Relaxed point defects in Bi2Sc2In2S9 (P21/m)

Each is one defect in a periodic cell, named by the atoms that it adds and removes. Nearby atoms may have rearranged, and its site needn't be the most stable one. Unless it was free, the lattice is the bulk crystal's, which may come from another functional.

One interstitial In atom (Bi12In13S54Sc12, charge +2, atomic moments summing to 0.7 μB), loosely relaxed in r2SCAN+rVV10:
91
Lattice="11.0681 0 0.0457 0 11.579 0 -1.1693 0 16.2486" pbc="T T T"
S 9.85 2.904 0.859
S 9.873 6.73 0.875
S 9.873 10.639 0.872
In 4.625 8.694 0.97
Sc 8.091 1.022 1.335
Sc 8.082 4.772 1.32
S 2.769 6.783 1.321
S 2.782 10.587 1.32
S 2.809 2.904 1.373
S 6.383 2.89 1.424
Sc 8.234 8.684 1.379
S 6.423 6.808 1.505
S 6.436 10.566 1.523
Bi 0.899 8.698 1.644
Bi 0.97 1.043 1.675
Bi 0.986 4.778 1.687
S 9 0.947 3.618
In 5.266 2.897 3.578
S 8.999 4.839 3.612
In 5.404 6.704 3.741
S 9.066 8.681 3.655
In 5.403 10.677 3.753
S 4.003 8.69 4.198
S 3.916 0.962 4.291
S 3.921 4.835 4.287
S 0.791 2.895 4.962
S 0.823 6.757 4.983
S 0.822 10.61 4.984
Sc 9.276 2.898 5.216
Sc 9.331 6.738 5.25
Sc 9.331 10.625 5.254
S 6.721 2.893 5.66
S 6.785 6.746 5.778
S 6.786 10.615 5.785
In 5.202 0.998 6.68
In 5.202 4.79 6.68
In 5.223 8.681 6.697
Bi 1.101 0.971 6.813
Bi 1.1 4.819 6.814
Bi 1.11 8.684 6.838
S 9.521 0.979 7.032
S 9.521 4.815 7.031
S 9.529 8.685 7.048
S 3.623 10.606 7.448
S 3.59 2.895 7.48
S 3.623 6.761 7.45
S 6.357 0.974 8.953
S 6.359 4.812 8.951
S 6.37 8.68 8.974
S 0.475 2.894 9.188
S 0.491 6.746 9.182
S 0.491 10.622 9.181
Bi 8.865 2.895 9.407
Bi 8.888 6.756 9.412
Bi 8.888 10.613 9.411
In 4.746 2.897 9.792
In 4.748 6.753 9.77
In 4.749 10.613 9.768
S 3.271 0.952 10.756
S 3.266 4.841 10.757
S 3.298 8.686 10.8
Sc 0.697 0.993 11.015
Sc 0.693 4.803 11.015
Sc 0.712 8.688 10.997
S 9.177 0.976 11.237
S 9.174 4.815 11.239
S 9.188 8.685 11.231
S 6.093 6.692 12.12
S 6.095 10.665 12.122
S 6.009 2.89 12.168
S 0.869 2.899 12.632
S 0.752 6.754 12.597
S 0.753 10.623 12.596
In 4.653 0.955 12.916
In 4.649 4.824 12.917
In 4.873 8.677 12.866
Bi 8.55 2.887 14.452
Bi 8.602 6.743 14.489
Bi 8.591 10.611 14.484
S 3.176 8.683 14.697
S 3.28 0.926 14.932
S 3.281 4.862 14.935
Sc 1.503 6.663 14.9
Sc 1.503 10.698 14.898
S 6.817 0.949 14.978
Sc 1.648 2.893 14.975
S 6.821 4.828 14.966
S 6.814 8.676 14.994
S -0.242 1.003 15.302
S -0.245 4.781 15.308
S -0.256 8.681 15.279

S in place of one Sc atom (Bi12In12S55Sc11, charge +1), loosely relaxed in r2SCAN+rVV10:
90
Lattice="11.0681 0 0.0457 0 11.579 0 -1.1693 0 16.2486" pbc="T T T"
S 9.893 2.889 0.888
S 9.92 6.748 0.861
S 9.892 10.605 0.892
S 2.836 6.751 1.278
Sc 8.079 0.951 1.352
S 2.836 2.882 1.368
S 6.432 2.89 1.436
Sc 8.091 4.811 1.357
S 6.438 6.741 1.434
Sc 8.09 8.674 1.355
S 2.836 10.624 1.373
S 6.429 10.596 1.433
Bi 1.018 4.828 1.592
Bi 1.028 8.668 1.607
Bi 1.002 0.962 1.714
In 5.219 2.898 3.532
In 5.205 6.75 3.52
In 5.229 10.605 3.536
S 9.089 0.955 3.614
S 9.122 4.807 3.608
S 9.089 8.688 3.616
S 3.894 0.96 4.274
S 3.868 4.824 4.274
S 3.872 8.679 4.273
S 0.791 2.859 5.036
S 0.742 6.75 4.991
S 0.79 10.637 5.036
Sc 9.278 2.874 5.22
Sc 9.245 6.748 5.194
Sc 9.276 10.619 5.223
S 6.72 2.89 5.608
S 6.697 6.743 5.603
S 6.718 10.608 5.616
In 5.247 0.961 6.618
In 5.216 4.816 6.611
In 5.216 8.677 6.613
Bi 1.099 4.801 6.827
Bi 1.107 8.697 6.826
Bi 1.131 0.96 6.915
S 9.479 4.813 7.049
S 9.52 0.963 7.064
S 9.486 8.689 7.05
S 3.639 2.88 7.452
S 3.614 6.748 7.46
S 3.639 10.619 7.451
S 6.438 0.959 8.922
S 6.372 4.813 8.911
S 6.374 8.683 8.911
S 0.534 2.991 9.137
S 0.534 10.51 9.138
S 0.474 6.752 9.165
Bi 8.975 2.987 9.287
Bi 8.979 10.523 9.283
Bi 8.837 6.756 9.426
In 4.771 2.84 9.758
In 4.749 6.752 9.754
In 4.773 10.659 9.757
S 3.299 0.959 10.773
S 3.304 4.782 10.768
S 3.301 8.721 10.769
Sc 0.731 4.859 10.909
Sc 0.727 8.65 10.911
S 9.221 4.825 11.224
S 9.219 8.684 11.223
S 9.344 0.964 11.296
S 0.44 0.966 11.438
S 6.16 2.878 12.1
S 6.084 6.744 12.086
S 6.159 10.614 12.1
S 0.663 2.71 12.603
S 0.868 6.755 12.564
S 0.662 10.798 12.606
In 4.766 0.956 12.829
In 4.792 4.788 12.885
In 4.792 8.701 12.882
Bi 8.603 2.88 14.528
Bi 8.656 6.74 14.5
Bi 8.607 10.603 14.533
S 3.336 0.962 14.828
S 3.295 4.777 14.807
S 3.299 8.726 14.807
Sc 1.694 6.751 14.897
S 6.836 0.952 14.979
S 6.867 4.831 14.967
S 6.868 8.652 14.965
Sc 1.689 2.833 15.063
Sc 1.689 10.667 15.065
S -0.146 4.781 15.207
S -0.144 8.717 15.216
S -0.167 0.957 15.35

S in place of one Sc atom (Bi12In12S55Sc11, charge -1), relaxed in r2SCAN+rVV10:
90
Lattice="11.0681 0 0.0457 0 11.579 0 -1.1693 0 16.2486" pbc="T T T"
S 10.083 2.97 0.919
S 10.01 6.729 0.922
S 10.005 10.497 0.974
S 2.935 2.84 1.33
Sc 8.327 4.803 1.327
S 2.986 6.775 1.318
Sc 8.07 8.604 1.314
S 6.176 10.1 1.268
S 2.824 10.645 1.326
S 6.525 6.525 1.455
Bi 0.92 0.93 1.62
Bi 1.054 8.727 1.641
S 6.67 2.751 1.674
Bi 1.152 4.8 1.651
S 7.527 0.978 2.323
In 4.992 6.79 3.336
In 4.89 2.93 3.403
In 5.22 10.596 3.395
S 9.198 1.127 3.605
S 9.03 8.729 3.638
S 9.143 4.853 3.668
S 3.814 0.9 4.247
S 3.706 4.876 4.289
S 3.791 8.724 4.285
S 0.697 6.802 5.03
S 0.697 10.675 5.013
S 0.674 2.915 5.054
Sc 9.162 6.808 5.232
Sc 9.196 10.619 5.266
Sc 9.148 3.018 5.355
S 6.589 2.913 5.488
S 6.593 6.764 5.483
S 6.663 10.65 5.532
In 5.169 0.983 6.538
In 5.17 4.849 6.543
In 5.161 8.69 6.536
Bi 1.046 4.883 6.845
Bi 1.047 8.727 6.829
Bi 1.046 1.011 6.871
S 9.437 0.999 7.084
S 9.43 4.898 7.11
S 9.443 8.737 7.07
S 3.56 2.904 7.415
S 3.549 6.767 7.42
S 3.574 10.637 7.422
S 6.355 0.986 8.827
S 6.333 4.832 8.827
S 6.337 8.693 8.819
S 0.462 2.918 9.208
S 0.454 6.788 9.203
S 0.468 10.636 9.214
Bi 8.862 2.902 9.482
Bi 8.853 6.778 9.462
Bi 8.875 10.644 9.467
In 4.732 2.882 9.705
In 4.746 6.765 9.687
In 4.74 10.651 9.704
S 3.286 4.834 10.708
S 3.285 8.701 10.694
S 3.346 0.978 10.81
Sc 0.726 4.854 11.044
Sc 0.78 0.983 11.056
Sc 0.729 8.706 11.056
S 9.226 0.987 11.283
S 9.202 4.858 11.277
S 9.204 8.7 11.275
S 6.141 2.935 11.989
S 6.093 6.745 12.008
S 6.142 10.574 11.978
S 0.884 2.926 12.626
S 0.906 6.769 12.632
S 0.869 10.63 12.638
In 4.774 4.817 12.819
In 4.78 8.682 12.798
In 5.023 0.961 12.979
Bi 8.735 2.835 14.575
Bi 8.809 6.721 14.563
Bi 8.728 10.616 14.634
S 3.419 0.946 14.837
S 3.435 8.675 14.799
Sc 1.783 2.876 14.941
S 3.473 4.774 14.862
S 6.978 4.806 14.95
S 6.979 8.618 14.926
S 6.963 0.955 14.959
Sc 1.822 6.73 14.965
Sc 1.769 10.591 14.967
S -0.086 0.952 15.282
S 0.012 4.84 15.308
S -0.026 8.613 15.297

S in place of one Sc atom (Bi12In12S55Sc11, charge -3), loosely relaxed in r2SCAN+rVV10:
90
Lattice="11.0681 0 0.0457 0 11.579 0 -1.1693 0 16.2486" pbc="T T T"
S 10.072 2.889 0.97
S 10.043 6.748 0.956
S 10.068 10.606 0.975
Sc 8.23 4.793 1.229
Sc 8.229 8.699 1.233
Sc 8.265 0.956 1.285
S 2.973 2.894 1.405
S 6.565 2.869 1.385
S 6.582 6.745 1.406
S 2.994 6.755 1.387
S 2.972 10.616 1.403
S 6.564 10.623 1.385
Bi 1.145 0.963 1.715
Bi 1.195 4.826 1.773
Bi 1.194 8.684 1.769
In 5.226 2.9 3.408
In 5.25 6.759 3.426
In 5.236 10.613 3.414
S 9.068 0.963 3.637
S 9.036 4.796 3.598
S 9.061 8.697 3.592
S 3.906 0.965 4.207
S 3.914 4.832 4.212
S 3.913 8.686 4.212
S 0.754 6.749 5.018
S 0.757 2.86 5.117
Sc 9.269 6.746 5.141
S 0.76 10.647 5.111
Sc 9.256 2.906 5.204
Sc 9.259 10.597 5.196
S 6.681 2.891 5.552
S 6.69 6.755 5.562
S 6.686 10.611 5.554
In 5.163 0.967 6.528
In 5.205 4.825 6.56
In 5.202 8.686 6.562
Bi 1.024 4.784 6.944
Bi 1.019 8.714 6.938
S 9.438 0.965 7.042
S 9.426 4.884 6.997
S 9.428 8.626 6.991
Bi 1.03 0.957 7.087
S 3.579 2.917 7.375
S 3.607 6.755 7.366
S 3.579 10.603 7.372
S 6.317 0.969 8.79
S 6.325 4.799 8.871
S 6.332 8.72 8.868
S 0.413 10.533 9.141
S 0.419 2.97 9.151
Bi 8.857 2.989 9.232
Bi 8.849 10.531 9.23
S 0.44 6.757 9.253
Bi 8.885 6.76 9.481
In 4.66 2.841 9.731
In 4.756 6.76 9.675
In 4.663 10.679 9.726
S 3.085 0.969 10.524
S 3.23 4.881 10.619
S 3.226 8.64 10.605
S 8.379 0.969 10.989
Sc 0.699 4.766 11.104
Sc 0.702 8.753 11.107
S 9.154 4.763 11.249
S 9.155 8.758 11.249
S 5.858 2.852 12.114
S 5.972 6.755 12.051
S 5.845 10.658 12.118
S 9.832 0.941 12.401
In 4.281 0.971 12.687
S 1.221 3.039 12.702
S 0.851 6.761 12.672
S 1.253 10.485 12.693
In 4.577 4.832 12.794
In 4.555 8.675 12.783
Bi 8.965 2.814 14.514
Bi 8.948 10.665 14.517
Bi 8.851 6.741 14.6
S 7.123 0.956 14.928
S 7.081 4.808 14.892
S 7.075 8.67 14.897
S 3.512 0.967 14.975
Sc 1.868 2.935 14.968
S 3.523 4.892 14.973
Sc 1.79 6.748 14.983
S 3.524 8.609 14.972
Sc 1.873 10.568 14.967
S 0.023 0.956 15.358
S 0.02 4.819 15.424
S 0.022 8.675 15.419

S in place of one Sc atom (Bi12In12S55Sc11, charge -5), loosely relaxed in r2SCAN+rVV10:
90
Lattice="11.0681 0 0.0457 0 11.579 0 -1.1693 0 16.2486" pbc="T T T"
S 9.953 2.915 0.746
S 9.854 10.546 0.715
S 9.842 6.713 0.854
S 6.49 6.407 1.334
Sc 7.969 8.566 1.335
S 7.973 11.008 1.268
S 2.696 2.857 1.365
Sc 8.047 4.543 1.356
S 2.785 6.739 1.387
S 6.475 2.679 1.497
S 2.608 10.644 1.452
Bi 0.673 0.96 1.615
Bi 0.854 4.723 1.576
Bi 0.914 8.58 1.674
S 5.606 9.225 1.948
In 4.963 7.043 3.227
In 5.195 3.073 3.427
S 9.165 4.82 3.606
S 9.192 8.698 3.59
In 4.8 10.671 3.633
S 9.389 1.005 3.661
S 3.807 1.173 4.341
S 3.887 4.973 4.29
S 3.55 8.724 4.638
S 0.769 6.74 5.014
S 0.835 2.945 5.104
S 0.767 10.684 5.071
Sc 9.321 2.86 5.201
Sc 9.245 6.8 5.198
Sc 9.248 10.689 5.196
S 6.666 6.869 5.407
S 6.656 10.708 5.495
S 6.733 2.989 5.551
In 5.266 1.095 6.567
In 5.29 4.952 6.566
In 5.268 8.723 6.577
Bi 1.19 8.712 6.766
Bi 1.065 0.971 6.944
Bi 1.147 4.862 6.879
S 9.559 8.687 7.019
S 9.494 1.026 7.095
S 9.535 4.871 7.087
S 3.695 3.012 7.492
S 3.695 10.731 7.453
S 3.698 6.793 7.552
S 6.459 1.092 8.824
S 6.459 8.696 8.806
S 6.452 4.903 8.902
S 0.583 2.951 9.21
S 0.603 6.784 9.207
S 0.562 10.665 9.222
Bi 9.018 6.826 9.346
Bi 8.984 2.938 9.396
In 4.821 10.693 9.696
Bi 8.569 10.653 9.713
In 4.827 2.957 9.802
In 4.847 6.82 9.849
S 3.405 8.806 10.743
S 3.405 0.979 10.772
S 3.357 4.879 10.786
Sc 0.863 0.938 11.021
Sc 0.859 8.786 10.984
Sc 0.8 4.872 11.089
S 9.268 4.887 11.217
S 9.347 1.095 11.307
S 9.349 8.637 11.285
S 6.657 10.639 11.584
S 6.015 2.841 12.12
S 5.989 6.92 12.179
S 0.931 2.915 12.618
S 0.941 6.831 12.61
S 0.951 10.638 12.651
In 4.878 0.6 13.021
In 4.84 4.86 12.976
In 4.804 9.158 13.009
Bi 8.604 10.651 14.195
Bi 8.721 2.861 14.362
Bi 8.683 6.76 14.509
S 6.978 0.957 14.757
S 3.325 4.831 14.89
S 6.922 4.777 14.906
S 6.891 8.718 14.872
S 3.294 0.988 15.011
Sc 1.692 2.875 15.013
Sc 1.703 6.794 14.985
S 3.264 8.697 14.975
Sc 1.672 10.639 15.08
S -0.201 0.954 15.225
S -0.124 4.886 15.237
S -0.193 8.685 15.309

S in place of one Sc atom (Bi12In12S55Sc11, charge -2, atomic moments summing to 0.7 μB), relaxed in r2SCAN+rVV10:
90
Lattice="11.0681 0 0.0457 0 11.579 0 -1.1693 0 16.2486" pbc="T T T"
S 9.99 2.962 0.893
S 9.952 6.724 0.886
S 9.943 10.501 0.93
Sc 8.252 4.799 1.345
S 2.92 6.768 1.347
Sc 8.071 8.604 1.339
S 6.153 10.05 1.26
S 2.74 10.668 1.349
S 2.801 2.835 1.373
S 6.357 2.968 1.503
S 6.49 6.554 1.462
Bi 0.756 0.928 1.636
Bi 1.047 4.804 1.639
Bi 0.999 8.733 1.63
S 7.095 1.129 2.003
In 4.83 2.982 3.445
In 4.997 6.84 3.362
In 5.363 10.734 3.408
S 9.171 4.822 3.645
S 9.08 8.696 3.638
S 9.342 0.976 3.664
S 3.821 0.923 4.285
S 3.88 8.815 4.284
S 3.711 4.945 4.352
S 0.745 6.791 5.046
S 0.776 2.913 5.064
S 0.804 10.61 5.068
Sc 9.241 2.855 5.233
Sc 9.214 6.773 5.237
Sc 9.293 10.664 5.221
S 6.631 2.93 5.446
S 6.646 6.763 5.485
S 6.739 10.666 5.564
In 5.237 1.008 6.543
In 5.225 8.711 6.53
In 5.246 4.853 6.559
Bi 1.094 4.856 6.847
Bi 1.104 0.983 6.867
Bi 1.105 8.691 6.874
S 9.497 0.98 7.118
S 9.486 4.841 7.077
S 9.501 8.7 7.086
S 3.624 2.917 7.435
S 3.622 6.786 7.43
S 3.634 10.655 7.44
S 6.383 8.698 8.835
S 6.396 0.998 8.851
S 6.383 4.841 8.857
S 0.516 2.902 9.227
S 0.507 6.757 9.226
S 0.517 10.619 9.229
Bi 8.916 2.887 9.435
Bi 8.911 6.749 9.403
Bi 8.918 10.609 9.429
In 4.765 2.892 9.728
In 4.778 6.773 9.703
In 4.777 10.644 9.716
S 3.308 4.84 10.718
S 3.303 8.7 10.705
S 3.358 0.973 10.805
Sc 0.786 0.968 11.071
Sc 0.742 4.832 11.06
Sc 0.742 8.684 11.068
S 9.221 8.672 11.25
S 9.243 0.97 11.254
S 9.223 4.84 11.255
S 6.126 2.93 12.022
S 6.091 6.744 12.04
S 6.13 10.576 12.008
S 0.911 2.909 12.642
S 0.929 6.753 12.639
S 0.881 10.614 12.645
In 4.771 8.681 12.835
In 4.762 4.818 12.857
In 4.958 0.959 12.979
Bi 8.691 2.839 14.547
Bi 8.734 6.72 14.53
Bi 8.691 10.615 14.592
S 3.386 8.682 14.815
S 3.377 0.945 14.864
S 6.934 0.951 14.914
S 3.421 4.775 14.879
S 6.922 4.808 14.949
S 6.93 8.625 14.929
Sc 1.728 2.871 14.993
Sc 1.778 6.732 14.996
Sc 1.711 10.599 15.004
S -0.156 0.958 15.271
S -0.043 4.843 15.294
S -0.073 8.611 15.284

S in place of one Bi atom (Bi11In12S55Sc12, charge +1), loosely relaxed in r2SCAN+rVV10:
90
Lattice="11.0681 0 0.0457 0 11.579 0 -1.1693 0 16.2486" pbc="T T T"
S 9.938 2.892 0.88
S 10.019 6.754 0.922
S 9.937 10.621 0.876
S 1.44 0.97 1.139
Sc 8.168 0.966 1.347
S 2.73 2.592 1.334
Sc 8.108 4.784 1.325
Sc 8.105 8.725 1.324
S 2.73 10.93 1.335
S 6.445 2.884 1.402
S 2.749 6.763 1.416
S 6.498 6.754 1.408
S 6.444 10.624 1.407
Bi 0.885 4.797 1.704
Bi 0.876 8.728 1.702
In 5.131 6.76 3.422
In 5.413 2.887 3.589
S 9.12 4.806 3.601
S 9.127 8.693 3.598
In 5.409 10.628 3.593
S 8.943 0.961 3.676
S 3.898 4.762 4.172
S 3.894 8.753 4.178
S 4.007 0.969 4.256
S 0.783 2.882 5.045
S 0.758 6.754 5.02
S 0.786 10.625 5.043
Sc 9.281 2.883 5.25
Sc 9.229 6.751 5.232
Sc 9.284 10.62 5.249
S 6.653 6.753 5.536
S 6.741 2.923 5.709
S 6.744 10.58 5.707
In 5.193 0.962 6.617
In 5.174 4.849 6.58
In 5.174 8.662 6.581
Bi 1.095 0.964 6.878
Bi 1.059 4.82 6.855
Bi 1.054 8.689 6.856
S 9.5 0.965 7.088
S 9.467 4.84 7.063
S 9.464 8.67 7.062
S 3.596 2.905 7.43
S 3.575 6.757 7.416
S 3.591 10.605 7.432
S 6.345 0.964 8.911
S 6.33 4.84 8.892
S 6.33 8.668 8.89
S 0.453 2.916 9.239
S 0.452 10.592 9.24
S 0.442 6.754 9.267
Bi 8.851 2.895 9.433
Bi 8.851 10.613 9.436
Bi 8.838 6.754 9.456
In 4.74 2.908 9.725
In 4.725 6.757 9.731
In 4.738 10.604 9.724
S 3.264 0.968 10.716
S 3.241 4.825 10.738
S 3.239 8.69 10.736
Sc 0.693 0.968 11.017
Sc 0.673 4.846 11.079
Sc 0.673 8.667 11.08
S 9.171 0.966 11.253
S 9.154 4.823 11.288
S 9.156 8.688 11.288
S 6.056 2.907 12.093
S 6.036 6.75 12.069
S 6.056 10.596 12.09
S 0.825 2.871 12.663
S 0.833 6.758 12.713
S 0.83 10.646 12.662
In 4.726 0.961 12.83
In 4.697 4.831 12.847
In 4.698 8.671 12.842
Bi 8.631 2.914 14.523
Bi 8.864 6.744 14.523
Bi 8.632 10.573 14.517
S 3.392 0.967 14.86
Sc 1.792 2.935 14.895
S 3.413 4.846 14.92
S 6.97 4.89 14.936
S 6.969 8.601 14.938
S 3.414 8.666 14.915
Sc 1.792 10.574 14.896
S 6.896 0.955 14.954
Sc 1.719 6.756 15.057
S -0.038 0.964 15.306
S -0.086 4.785 15.348
S -0.088 8.723 15.347

S in place of one In atom (Bi12In11S55Sc12, charge +1), loosely relaxed in r2SCAN+rVV10:
90
Lattice="11.0681 0 0.0457 0 11.579 0 -1.1693 0 16.2486" pbc="T T T"
S 9.937 2.899 0.931
S 9.916 6.756 0.921
S 9.935 10.612 0.936
Sc 8.102 0.964 1.328
S 2.901 2.933 1.345
Sc 8.087 4.807 1.314
Sc 8.089 8.697 1.317
S 2.904 10.597 1.344
S 2.885 6.76 1.375
S 6.453 6.752 1.42
S 6.443 2.879 1.509
S 6.444 10.623 1.51
Bi 1.173 0.977 1.74
Bi 1.061 4.82 1.679
Bi 1.07 8.704 1.682
In 5.088 6.749 3.425
S 9.048 0.963 3.624
In 5.227 2.821 3.624
S 9.073 4.812 3.6
S 9.053 8.694 3.618
In 5.2 10.686 3.607
S 3.733 0.97 4.243
S 3.867 4.794 4.323
S 3.866 8.708 4.324
S 0.732 2.904 4.97
S 0.761 6.753 4.972
S 0.725 10.595 4.982
Sc 9.193 2.891 5.203
Sc 9.223 6.747 5.162
Sc 9.191 10.628 5.21
S 6.697 6.747 5.515
S 6.681 2.861 5.7
S 6.663 10.642 5.696
In 5.286 4.85 6.547
In 5.287 8.635 6.546
Bi 1.039 0.965 6.769
Bi 1.049 4.834 6.775
Bi 1.022 8.658 6.789
S 5.029 0.938 6.87
S 9.471 0.969 7.048
S 9.491 4.845 7.033
S 9.471 8.668 7.038
S 3.673 2.659 7.423
S 3.626 6.757 7.426
S 3.676 10.874 7.424
S 6.231 0.958 8.669
S 6.321 4.792 8.871
S 6.32 8.717 8.872
S 0.518 2.902 9.191
S 0.479 6.754 9.195
S 0.519 10.608 9.189
Bi 8.946 2.933 9.358
Bi 8.901 6.752 9.414
Bi 8.944 10.582 9.355
In 4.755 6.755 9.721
In 4.71 2.935 9.803
In 4.718 10.578 9.811
S 3.282 0.966 10.747
S 3.257 4.843 10.722
S 3.259 8.675 10.719
Sc 0.683 0.969 11.039
Sc 0.698 4.83 11.06
Sc 0.698 8.686 11.057
S 9.141 0.967 11.162
S 9.18 4.82 11.227
S 9.181 8.694 11.22
S 6.088 2.87 12.038
S 6.068 6.755 12.042
S 6.079 10.631 12.044
S 0.821 2.888 12.64
S 0.871 6.761 12.643
S 0.823 10.63 12.637
In 4.752 0.967 12.901
In 4.767 4.817 12.861
In 4.755 8.684 12.864
Bi 8.769 2.882 14.588
Bi 8.735 6.749 14.576
Bi 8.765 10.611 14.592
S 3.387 0.971 14.9
S 6.949 0.959 14.939
S 3.394 4.815 14.863
S 6.942 4.802 14.924
S 3.393 8.702 14.87
S 6.939 8.693 14.929
Sc 1.722 2.895 14.968
Sc 1.754 6.758 14.978
Sc 1.722 10.623 14.965
S -0.103 4.841 15.325
S -0.101 8.67 15.328
S -0.099 0.964 15.365

Sc in place of one S atom (Bi12In12S53Sc13, charge +1), loosely relaxed in r2SCAN+rVV10:
90
Lattice="11.0681 0 0.0457 0 11.579 0 -1.1693 0 16.2486" pbc="T T T"
S 9.995 2.85 0.894
S 10.007 6.748 0.916
S 9.995 10.658 0.897
Sc 8.184 4.819 1.271
Sc 8.192 8.68 1.274
Sc 8.205 0.961 1.398
S 2.938 2.905 1.401
S 6.532 2.867 1.377
S 2.944 6.763 1.432
S 6.528 6.752 1.377
S 2.939 10.624 1.399
S 6.539 10.628 1.382
Bi 1.141 0.979 1.767
Bi 1.161 4.843 1.802
Bi 1.163 8.691 1.806
In 5.297 2.899 3.469
In 5.265 6.758 3.45
In 5.288 10.617 3.464
S 9.034 4.773 3.589
S 9.069 8.719 3.583
S 9.014 0.96 3.654
S 3.922 0.97 4.191
S 3.925 4.818 4.214
S 3.924 8.696 4.216
S 0.82 6.748 4.917
S 0.757 2.865 5.009
S 0.758 10.644 5.011
Sc 9.276 6.746 5.154
Sc 9.243 2.917 5.282
Sc 9.243 10.584 5.277
S 6.678 2.874 5.644
S 6.7 6.755 5.576
S 6.677 10.625 5.636
In 5.149 0.964 6.533
In 5.189 4.849 6.559
In 5.192 8.66 6.562
Bi 1.007 4.842 6.783
Bi 1.006 8.661 6.781
Bi 0.961 0.964 6.887
S 9.469 4.895 6.983
S 9.472 8.605 6.978
S 9.413 0.961 7.079
S 3.564 2.873 7.362
S 3.543 6.754 7.379
S 3.568 10.644 7.361
S 6.274 4.845 8.897
S 6.278 8.664 8.9
S 6.311 0.963 9.123
S 0.41 2.898 9.309
S 0.452 6.755 9.282
S 0.405 10.62 9.305
Bi 8.883 6.75 9.486
In 4.62 2.972 9.636
In 4.631 10.544 9.635
Bi 8.839 10.634 9.64
Bi 8.849 2.873 9.667
In 4.682 6.754 9.671
S 3.056 0.967 10.521
S 3.185 8.678 10.735
S 3.2 4.842 10.761
Sc 0.552 0.971 11.012
Sc 0.642 4.843 11.118
Sc 0.624 8.684 11.114
S 9.145 4.902 11.393
S 9.132 8.613 11.382
Sc 7.426 0.951 11.649
S 5.779 2.84 12.034
S 6.043 6.763 12.049
S 5.769 10.654 12.052
In 4.173 0.964 12.694
S 0.822 2.851 12.717
S 0.955 6.769 12.723
S 0.814 10.672 12.717
In 4.61 8.576 12.849
In 4.665 4.921 12.875
S 7.403 0.958 14.248
Bi 8.763 6.744 14.547
Bi 9.085 3.006 14.558
Bi 9.078 10.477 14.563
S 7.053 4.77 14.865
S 7.058 8.719 14.875
S 3.501 0.966 14.97
Sc 1.796 2.898 15.038
S 3.473 4.812 14.959
Sc 1.818 6.755 15.042
S 3.475 8.7 14.961
Sc 1.795 10.612 15.037
S 0.003 0.964 15.408
S 0.019 4.854 15.435
S 0.021 8.652 15.439

Sc in place of one S atom (Bi12In12S53Sc13, charge +3), relaxed in r2SCAN+rVV10:
90
Lattice="11.0681 0 0.0457 0 11.579 0 -1.1693 0 16.2486" pbc="T T T"
S 9.91 6.756 0.945
S 9.924 2.908 0.995
S 9.922 10.605 0.998
Sc 8.062 0.96 1.299
Sc 8.057 4.824 1.322
Sc 8.056 8.677 1.323
S 2.875 2.893 1.474
S 6.411 2.887 1.473
S 2.883 6.762 1.46
S 6.422 6.75 1.458
S 2.877 10.635 1.476
S 6.412 10.613 1.479
Bi 1.025 4.831 1.722
Bi 1.032 8.694 1.726
Bi 1.022 0.974 1.757
In 4.983 2.903 3.438
In 4.934 6.756 3.382
In 4.983 10.614 3.444
S 9.012 0.959 3.629
S 9.068 4.86 3.624
S 9.059 8.634 3.628
S 3.778 4.819 4.438
S 3.777 8.693 4.437
S 3.787 0.97 4.459
S 0.692 2.992 4.815
S 0.693 10.507 4.811
S 0.793 6.751 5.057
Sc 9.147 2.915 5.162
Sc 9.245 6.746 5.231
Sc 9.148 10.583 5.161
S 6.702 6.752 5.436
S 6.611 2.919 5.559
S 6.612 10.585 5.558
Bi 0.978 0.96 6.318
In 5.342 4.928 6.544
In 5.341 8.578 6.545
In 5.326 0.963 6.611
Bi 1.124 4.841 6.825
Bi 1.127 8.663 6.816
S 9.51 0.963 6.975
S 9.557 4.783 7.077
S 9.561 8.723 7.079
S 3.701 6.757 7.508
S 3.626 2.786 7.707
S 3.63 10.725 7.701
S 6.509 4.879 8.825
S 6.517 8.636 8.824
S 6.407 0.972 8.922
Sc 2.508 0.96 8.969
S 0.613 6.748 9.17
S 0.625 2.735 9.351
Bi 8.97 2.874 9.395
Bi 9.034 6.746 9.407
Bi 8.972 10.613 9.388
S 0.628 10.77 9.358
In 5.098 3.099 9.836
In 4.798 6.758 9.824
In 5.113 10.418 9.835
S 3.348 4.829 10.755
S 3.353 8.693 10.751
Sc 0.822 4.837 11.113
Sc 0.828 8.672 11.112
S 9.281 4.779 11.201
S 9.286 8.72 11.197
S 8.984 0.959 11.303
Sc 0.387 0.965 11.39
In 3.704 0.969 12.133
S 6.098 6.754 12.09
S 5.791 2.673 12.168
S 5.792 10.841 12.172
S 0.904 2.938 12.741
S 0.884 6.757 12.683
S 0.901 10.575 12.743
In 4.798 4.792 12.964
In 4.805 8.719 12.967
S 3.4 0.971 14.648
Bi 8.78 6.747 14.601
Bi 8.767 2.847 14.653
Bi 8.767 10.645 14.657
S 6.969 4.803 14.937
S 6.968 8.691 14.938
S 6.952 0.957 14.953
S 3.41 4.846 14.961
Sc 1.771 6.76 15.047
S 3.412 8.674 14.961
Sc 1.828 2.868 15.09
Sc 1.829 10.647 15.09
S -0.072 0.964 15.417
S -0.065 4.823 15.389
S -0.063 8.69 15.392
